Relaxed structures: F-43m GaSb(111)A on P63/mmc MoSe2(0001)

4 cells of GaSb(111)A on 7 of MoSe2(0001), with [1-10] along [5-4-10]; the film is strained by +1.4% and +1.4% in the plane and −0.6% along its normal. The learned potential PET-MAD placed the film on the substrate, for up to three pairs of terminations. DFT then relaxed up to 6 Å on each side of the interface, with the rest of the substrate held and the rest of the film rigid, and the same atoms of each slab alone.

The strained slab of F-43m GaSb(111)A alone (28 Ga and 28 Sb atoms), relaxed in r2SCAN+rVV10:
56
Lattice="-1.655 8.5995 0 -6.6199 -5.733 0 0 0 35.84" pbc="T T F"
Sb -6.93 -0.844 6.718
Ga -4.324 -0.76 6.705
Ga -0.756 2.292 6.702
Sb -7.698 2.885 6.711
Ga -5.244 3.846 6.702
Sb -3.984 6.16 6.718
Sb -3.435 1.811 6.798
Ga -6.75 -1.078 9.403
Ga -7.581 3.211 9.397
Ga -4.269 6.088 9.403
Ga -3.439 1.79 9.493
Sb -5.097 -2.994 10.296
Sb -1.78 -0.133 10.319
Sb -5.932 1.306 10.319
Sb -2.608 4.191 10.318
Ga -5.093 -2.987 12.96
Ga -1.783 -0.12 12.96
Ga -5.921 1.313 12.96
Ga -2.611 4.179 12.96
Sb -4.266 -0.598 13.817
Sb -0.956 2.268 13.817
Sb -5.093 3.701 13.817
Sb -1.784 6.568 13.817
Ga -4.266 -0.598 16.468
Ga -0.956 2.268 16.468
Ga -5.093 3.702 16.468
Ga -1.784 6.568 16.468
Sb -6.748 -1.076 17.324
Sb -3.438 1.79 17.324
Sb -7.576 3.224 17.324
Sb -4.266 6.09 17.324
Ga -6.748 -1.076 19.975
Ga -3.438 1.791 19.975
Ga -7.576 3.224 19.975
Ga -4.266 6.09 19.975
Sb -5.093 -2.987 20.832
Sb -1.783 -0.121 20.832
Sb -5.921 1.313 20.832
Sb -2.611 4.179 20.832
Ga -5.093 -2.987 23.482
Ga -1.783 -0.12 23.482
Ga -5.921 1.313 23.482
Ga -2.611 4.179 23.482
Sb -4.273 -0.602 24.285
Sb -0.953 2.274 24.283
Sb -1.778 6.561 24.284
Sb -5.093 3.7 24.473
Ga -4.409 -0.636 26.922
Ga -0.904 2.401 26.922
Ga -1.686 6.449 26.924
Ga -5.092 3.695 27.289
Sb -3.358 1.693 27.809
Sb -7.689 3.194 27.816
Sb -4.227 6.194 27.819
Sb -6.746 -1.084 28.095
Ga -1.778 -0.127 29.156

The interface (28 Ga, 28 Mo, 28 Sb and 56 Se atoms), relaxed in r2SCAN+rVV10:
140
Lattice="-1.655 8.5995 0 -6.6199 -5.733 0 0 0 64" pbc="T T F"
Se -6.615 -1.911 7.199
Se -3.305 -1.911 7.199
Se -4.96 0.955 7.199
Se -1.65 0.955 7.199
Se -6.615 3.822 7.199
Se -3.305 3.822 7.199
Se -1.65 6.688 7.199
Mo -6.617 -3.823 8.854
Mo -4.962 -0.956 8.854
Mo -1.652 -0.956 8.854
Mo -6.617 1.91 8.854
Mo -3.307 1.91 8.854
Mo -4.962 4.777 8.854
Mo -1.652 4.777 8.854
Se -6.617 -1.912 10.503
Se -3.307 -1.912 10.503
Se -4.962 0.954 10.503
Se -1.653 0.954 10.503
Se -6.617 3.821 10.503
Se -3.308 3.821 10.503
Se -1.653 6.687 10.503
Se -6.62 -3.822 13.788
Se -4.965 -0.955 13.788
Se -1.655 -0.956 13.788
Se -6.62 1.911 13.788
Se -3.31 1.911 13.788
Se -4.965 4.777 13.788
Se -1.655 4.777 13.788
Mo -6.62 -1.911 15.447
Mo -3.31 -1.911 15.447
Mo -4.965 0.956 15.447
Mo -1.655 0.955 15.447
Mo -6.62 3.822 15.447
Mo -3.31 3.822 15.447
Mo -1.655 6.689 15.447
Se -6.62 -3.822 17.106
Se -4.965 -0.955 17.106
Se -1.655 -0.956 17.106
Se -6.62 1.911 17.106
Se -3.31 1.911 17.106
Se -4.965 4.777 17.106
Se -1.655 4.777 17.106
Se -6.62 -1.911 20.351
Se -3.31 -1.911 20.351
Se -4.965 0.956 20.351
Se -1.655 0.955 20.351
Se -6.62 3.822 20.351
Se -3.31 3.822 20.351
Se -1.655 6.689 20.351
Mo -6.62 -3.822 22.01
Mo -4.965 -0.955 22.01
Mo -1.655 -0.956 22.01
Mo -6.62 1.911 22.01
Mo -3.31 1.911 22.01
Mo -4.965 4.777 22.01
Mo -1.655 4.777 22.01
Se -6.62 -1.911 23.669
Se -3.31 -1.911 23.669
Se -4.965 0.956 23.669
Se -1.655 0.955 23.669
Se -6.62 3.822 23.669
Se -3.31 3.822 23.669
Se -1.655 6.689 23.669
Se -6.669 -3.855 26.868
Se -5 -0.985 26.884
Se -1.7 -0.99 26.886
Se -6.668 1.864 26.883
Se -3.365 1.884 26.885
Se -5.012 4.745 26.885
Se -1.701 4.743 26.886
Mo -6.654 -1.951 28.527
Mo -3.353 -1.945 28.547
Mo -5.013 0.921 28.547
Mo -1.703 0.933 28.527
Mo -6.68 3.777 28.523
Mo -3.358 3.791 28.547
Mo -1.703 6.65 28.549
Se -6.666 -3.857 30.192
Se -5.012 -0.992 30.201
Se -1.7 -0.972 30.191
Se -6.669 1.878 30.201
Se -3.356 1.879 30.2
Se -5.032 4.733 30.184
Se -1.688 4.733 30.191
Sb -3.425 5.629 32.766
Ga -3.225 -1.355 34.564
Ga -4.124 3.607 34.589
Ga -1.301 6.037 34.563
Ga -6.752 -3.934 35.149
Sb -5.896 -1.449 35.344
Sb -2.705 1.304 35.342
Sb -6.677 2.698 35.345
Sb -3.427 5.656 36.142
Ga -5.911 -1.5 38.106
Ga -2.638 1.332 38.103
Ga -6.729 2.751 38.105
Ga -3.438 5.636 38.644
Sb -4.264 -3.436 39.092
Sb -0.954 -0.569 39.092
Sb -5.092 0.864 39.092
Sb -1.782 3.731 39.092
Ga -4.264 -3.436 41.743
Ga -0.954 -0.569 41.743
Ga -5.092 0.864 41.743
Ga -1.782 3.731 41.743
Sb -6.747 -3.913 42.6
Sb -3.437 -1.047 42.6
Sb -7.574 0.386 42.6
Sb -4.264 3.253 42.6
Ga -6.747 -3.913 45.25
Ga -3.437 -1.047 45.25
Ga -7.574 0.387 45.25
Ga -4.264 3.253 45.25
Sb -5.919 -1.525 46.107
Sb -2.609 1.342 46.107
Sb -6.747 2.775 46.107
Sb -3.437 5.641 46.107
Ga -5.919 -1.524 48.757
Ga -2.609 1.342 48.757
Ga -6.747 2.775 48.757
Ga -3.437 5.642 48.757
Sb -4.264 -3.436 49.614
Sb -0.954 -0.569 49.614
Sb -5.092 0.864 49.614
Sb -1.782 3.731 49.614
Ga -4.262 -3.429 52.276
Ga -0.97 -0.574 52.276
Ga -5.086 0.85 52.275
Ga -1.784 3.726 52.26
Sb -6.743 -3.926 53.142
Sb -3.442 -1.053 53.12
Sb -7.573 0.391 53.139
Sb -4.275 3.243 53.139
Ga -0.534 2.271 55.73
Ga -3.663 3.353 55.727
Ga -1.156 5.531 55.723
Ga -3.444 -1.054 55.766
Sb -5.861 -1.525 56.934
Sb -2.634 1.268 56.935
Sb -3.484 5.677 56.924

The strained slab of F-43m GaSb(111)A alone (28 Ga and 28 Sb atoms), relaxed in r2SCAN+rVV10:
56
Lattice="-1.655 8.5995 0 -6.6199 -5.733 0 0 0 38.4" pbc="T T F"
Sb -3.483 5.587 7.02
Ga -3.218 -1.425 8.908
Ga -4.164 3.621 8.915
Ga -1.409 5.974 8.908
Ga -6.794 -3.971 9.556
Sb -5.931 -1.482 9.688
Sb -2.753 1.272 9.689
Sb -6.725 2.648 9.69
Sb -3.477 5.604 10.528
Ga -5.945 -1.522 12.458
Ga -2.679 1.303 12.456
Ga -6.763 2.717 12.457
Ga -3.474 5.609 13.025
Sb -4.301 -3.464 13.454
Sb -0.991 -0.598 13.454
Sb -5.128 0.835 13.454
Sb -1.818 3.702 13.454
Ga -4.301 -3.464 16.104
Ga -0.991 -0.598 16.104
Ga -5.128 0.836 16.104
Ga -1.818 3.702 16.104
Sb -6.783 -3.942 16.961
Sb -3.473 -1.076 16.961
Sb -7.611 0.357 16.961
Sb -4.301 3.224 16.961
Ga -6.783 -3.942 19.611
Ga -3.473 -1.075 19.611
Ga -7.611 0.358 19.611
Ga -4.301 3.224 19.611
Sb -5.956 -1.553 20.468
Sb -2.646 1.313 20.468
Sb -6.783 2.746 20.468
Sb -3.473 5.613 20.468
Ga -5.956 -1.553 23.119
Ga -2.646 1.313 23.119
Ga -6.783 2.747 23.119
Ga -3.473 5.613 23.119
Sb -4.301 -3.464 23.975
Sb -0.991 -0.598 23.975
Sb -5.128 0.835 23.975
Sb -1.818 3.702 23.975
Ga -4.299 -3.458 26.637
Ga -1.007 -0.603 26.638
Ga -5.122 0.821 26.636
Ga -1.82 3.698 26.621
Sb -6.78 -3.955 27.503
Sb -3.478 -1.082 27.481
Sb -7.609 0.362 27.5
Sb -4.311 3.214 27.5
Ga -3.481 -1.083 30.127
Ga -0.571 2.242 30.091
Ga -3.699 3.324 30.089
Ga -1.192 5.502 30.085
Sb -5.898 -1.554 31.295
Sb -2.671 1.239 31.296
Sb -3.521 5.649 31.285
